Relaxed structures: Fm-3m Au(111) on P-3m1 CaCd2P2(10-11)

14 cells of Au(111) on 3 of CaCd2P2(10-11), with [2-1-1] along [1-10-1]; the film is strained by +2.3% and −3.0% in the plane and +0.5% along its normal. The learned potential PET-MAD placed the film on the substrate, for up to three pairs of terminations. DFT then relaxed up to 6 Å on each side of the interface, with the rest of the substrate held and the rest of the film rigid, and the same atoms of each slab alone.

The interface (Au70Ca21Cd42P42), relaxed in r2SCAN+rVV10:
175
Lattice="-6.4161 -7.9293 0 6.4161 -7.9293 0 0 0 46.08" pbc="T T F"
Cd 0.002 -13.773 6.695
Cd -2.137 -5.844 6.695
Cd 2.14 -5.844 6.695
P -2.136 -12.389 6.885
P 2.141 -12.389 6.885
P 0.002 -4.46 6.885
Ca -4.279 -10.36 7.322
Ca -0.002 -10.36 7.322
Ca 4.276 -10.36 7.322
P -2.141 -8.325 7.474
P 2.136 -8.325 7.474
P -0.002 -0.396 7.474
Cd -4.279 -7.15 8.361
Cd -0.001 -7.15 8.361
Cd 4.276 -7.15 8.361
Cd -2.138 -12.082 9.476
Cd 2.14 -12.082 9.476
Cd 0.001 -4.153 9.476
P 0.001 -10.742 10.23
P -2.138 -2.813 10.23
P 2.14 -2.813 10.23
Ca -2.139 -8.664 10.534
Ca 2.138 -8.664 10.534
Ca 0 -0.735 10.534
P -4.278 -6.576 10.871
P -0.001 -6.576 10.871
P 4.277 -6.576 10.871
Cd 0 -13.183 11.522
Cd -2.139 -5.253 11.522
Cd 2.139 -5.253 11.522
Cd -4.277 -10.321 12.803
Cd 0 -10.321 12.803
Cd 4.277 -10.321 12.803
P -2.139 -8.985 13.493
P 2.139 -8.985 13.493
P 0 -1.055 13.493
Ca -4.277 -6.922 13.8
Ca 0 -6.922 13.8
Ca 4.277 -6.922 13.8
P 0 -12.789 14.107
P -2.139 -4.86 14.107
P 2.139 -4.86 14.107
Cd -2.139 -11.452 14.797
Cd 2.139 -11.452 14.797
Cd 0 -3.523 14.797
Cd -2.139 -8.591 16.078
Cd 2.139 -8.591 16.078
Cd 0 -0.661 16.078
P -4.277 -7.254 16.769
P 0 -7.254 16.769
P 4.277 -7.254 16.769
Ca 0 -13.121 17.076
Ca -2.139 -5.192 17.076
Ca 2.139 -5.192 17.076
P -2.139 -11.058 17.382
P 2.139 -11.058 17.382
P 0 -3.129 17.382
Cd -4.277 -9.722 18.073
Cd 0 -9.722 18.073
Cd 4.277 -9.722 18.073
Cd -4.277 -6.86 19.354
Cd 0 -6.86 19.354
Cd 4.277 -6.86 19.354
P 0 -13.453 20.044
P -2.139 -5.524 20.044
P 2.139 -5.524 20.044
Ca -2.139 -11.39 20.351
Ca 2.139 -11.39 20.351
Ca 0 -3.461 20.351
P -4.277 -9.328 20.657
P 0 -9.328 20.657
P 4.277 -9.328 20.657
Cd -2.139 -7.991 21.348
Cd 2.139 -7.991 21.348
Cd 0 -0.062 21.348
Cd 0 -13.059 22.629
Cd -2.139 -5.13 22.629
Cd 2.139 -5.13 22.629
P -2.147 -11.74 23.302
P 2.145 -11.742 23.308
P -0.007 -3.791 23.335
Ca 0.005 -9.655 23.597
Ca -4.287 -9.647 23.608
Ca 4.268 -9.643 23.615
P 0.009 -15.539 23.929
P -2.151 -7.612 23.913
P 2.127 -7.594 23.917
Cd -4.272 -6.276 24.638
Cd -0.027 -6.273 24.575
Cd 4.28 -6.293 24.571
Cd 2.139 -11.191 25.832
Cd -2.126 -11.146 25.808
Cd -0.018 -3.243 25.88
P 0.006 -9.911 26.566
P -4.278 -9.913 26.694
P 4.234 -9.89 26.698
Ca -2.105 -7.915 26.917
Ca 2.108 -7.908 26.925
Ca 0.013 -15.81 26.979
P 4.312 -5.868 27.132
P 0.006 -5.848 27.147
P -4.257 -5.86 27.216
Cd 2.191 -4.482 27.507
Cd -0.015 -12.283 27.649
Cd -2.107 -4.417 27.648
Au 3.663 -9.609 29.244
Au -4.189 -10.086 29.293
Au -3.777 -7.28 29.544
Au 4.062 -6.795 29.525
Au -0.881 -6.228 29.646
Au 0.78 -10.687 29.834
Au -1.467 -8.982 29.758
Au -1.975 -11.811 29.881
Au 1.383 -7.967 29.884
Au -0.532 -3.362 29.885
Au -0.05 -0.573 29.9
Au 0.331 -13.6 30.017
Au 1.788 -5.033 30.092
Au -3.365 -4.411 30.05
Au -3.203 -8.9 32.033
Au 4.584 -8.349 32.087
Au -1.38 -13.479 32.241
Au -0.874 -10.586 32.245
Au 1.923 -9.501 32.206
Au -0.41 -7.786 32.198
Au -2.682 -6.137 32.167
Au 0.54 -2.124 32.227
Au 1.409 -12.306 32.297
Au -5.438 -7.23 32.261
Au 2.367 -6.669 32.254
Au 0.005 -4.981 32.256
Au 2.833 -3.736 32.273
Au -2.204 -3.204 32.257
Au -0.234 -12.188 34.588
Au 2.516 -11.055 34.588
Au -2.526 -10.489 34.588
Au 0.224 -9.356 34.588
Au -4.817 -8.79 34.588
Au 2.974 -8.223 34.588
Au -2.067 -7.657 34.588
Au 5.724 -7.091 34.588
Au 0.682 -6.524 34.588
Au -4.359 -5.958 34.588
Au 3.432 -5.392 34.588
Au -1.609 -4.825 34.588
Au 1.141 -3.692 34.588
Au -1.151 -1.993 34.588
Au 0.379 -13.705 36.971
Au -1.913 -12.006 36.971
Au 0.837 -10.873 36.971
Au -4.204 -10.307 36.971
Au 3.587 -9.74 36.971
Au -1.455 -9.174 36.971
Au 1.295 -8.041 36.971
Au -3.746 -7.475 36.971
Au 4.045 -6.908 36.971
Au -0.996 -6.342 36.971
Au 1.753 -5.209 36.971
Au -3.288 -4.643 36.971
Au -0.538 -3.51 36.971
Au -0.08 -0.678 36.971
Au -1.298 -13.531 39.412
Au 1.452 -12.399 39.412
Au -0.84 -10.7 39.412
Au 1.91 -9.567 39.412
Au -3.131 -9.001 39.412
Au 4.66 -8.434 39.412
Au -0.381 -7.868 39.412
Au -5.423 -7.301 39.412
Au 2.368 -6.735 39.412
Au -2.673 -6.169 39.412
Au 0.077 -5.036 39.412
Au 2.827 -3.903 39.412
Au -2.215 -3.337 39.412
Au 0.535 -2.204 39.412

The strained slab of Fm-3m Au(111) alone (Au70), relaxed in r2SCAN+rVV10:
70
Lattice="-6.4161 -7.9293 0 6.4161 -7.9293 0 0 0 23.04" pbc="T T F"
Au 0.295 -13.584 6.767
Au -1.997 -11.885 6.767
Au 0.753 -10.753 6.766
Au -4.289 -10.187 6.767
Au 3.503 -9.619 6.767
Au -1.539 -9.054 6.767
Au 1.211 -7.921 6.767
Au -3.831 -7.355 6.767
Au 3.961 -6.787 6.767
Au -1.081 -6.222 6.767
Au 1.669 -5.09 6.767
Au -3.372 -4.523 6.767
Au -0.623 -3.39 6.767
Au -0.164 -0.558 6.767
Au -1.36 -13.445 9.171
Au 1.39 -12.313 9.171
Au -0.901 -10.613 9.171
Au 1.848 -9.481 9.171
Au -3.193 -8.914 9.171
Au 4.598 -8.348 9.171
Au -0.443 -7.781 9.171
Au -5.484 -7.215 9.171
Au 2.307 -6.649 9.171
Au -2.735 -6.082 9.171
Au 0.015 -4.95 9.171
Au 2.765 -3.817 9.171
Au -2.277 -3.251 9.171
Au 0.473 -2.118 9.171
Au -0.273 -12.178 11.525
Au 2.477 -11.046 11.525
Au -2.565 -10.479 11.525
Au 0.185 -9.346 11.525
Au -4.856 -8.78 11.525
Au 2.935 -8.214 11.525
Au -2.106 -7.647 11.525
Au 5.685 -7.081 11.525
Au 0.643 -6.514 11.525
Au -4.398 -5.948 11.525
Au 3.393 -5.382 11.525
Au -1.648 -4.815 11.525
Au 1.102 -3.683 11.525
Au -1.19 -1.984 11.525
Au 0.34 -13.695 13.907
Au -1.952 -11.996 13.907
Au 0.798 -10.863 13.907
Au -4.243 -10.297 13.907
Au 3.548 -9.73 13.907
Au -1.494 -9.164 13.907
Au 1.256 -8.031 13.907
Au -3.785 -7.465 13.907
Au 4.006 -6.899 13.907
Au -1.035 -6.332 13.907
Au 1.714 -5.199 13.907
Au -3.327 -4.633 13.907
Au -0.577 -3.5 13.907
Au -0.119 -0.668 13.907
Au -1.337 -13.522 16.349
Au 1.413 -12.389 16.349
Au -0.879 -10.69 16.349
Au 1.871 -9.557 16.349
Au -3.17 -8.991 16.349
Au 4.621 -8.424 16.349
Au -0.421 -7.858 16.349
Au -5.462 -7.292 16.349
Au 2.329 -6.725 16.349
Au -2.712 -6.159 16.349
Au 0.038 -5.026 16.349
Au 2.787 -3.893 16.349
Au -2.254 -3.327 16.349
Au 0.496 -2.194 16.349
